Relaxed structures: bilayer WFeCl5

The layers stand free in vacuum.

One layer alone (10 Cl, 2 Fe and 2 W atoms), relaxed in r2SCAN+rVV10:
14
Lattice="6.1964 -0.0006 0 -3.099 8.2682 0 0 0 25.92" pbc="T T F"
Cl 0.386 5.808 14.256
Cl 3.431 4.18 14.547
Cl -2.766 7.435 14.547
Cl 3.588 0.73 14.601
Cl 0.489 2.617 14.602
Fe 1.475 0.724 15.941
Fe 4.572 2.624 15.942
W 1.476 4.536 15.942
W 1.475 7.08 15.941
Cl 5.56 0.73 17.282
Cl 2.462 2.619 17.283
Cl -0.481 4.181 17.336
Cl -0.482 7.436 17.336
Cl 2.565 5.808 17.627
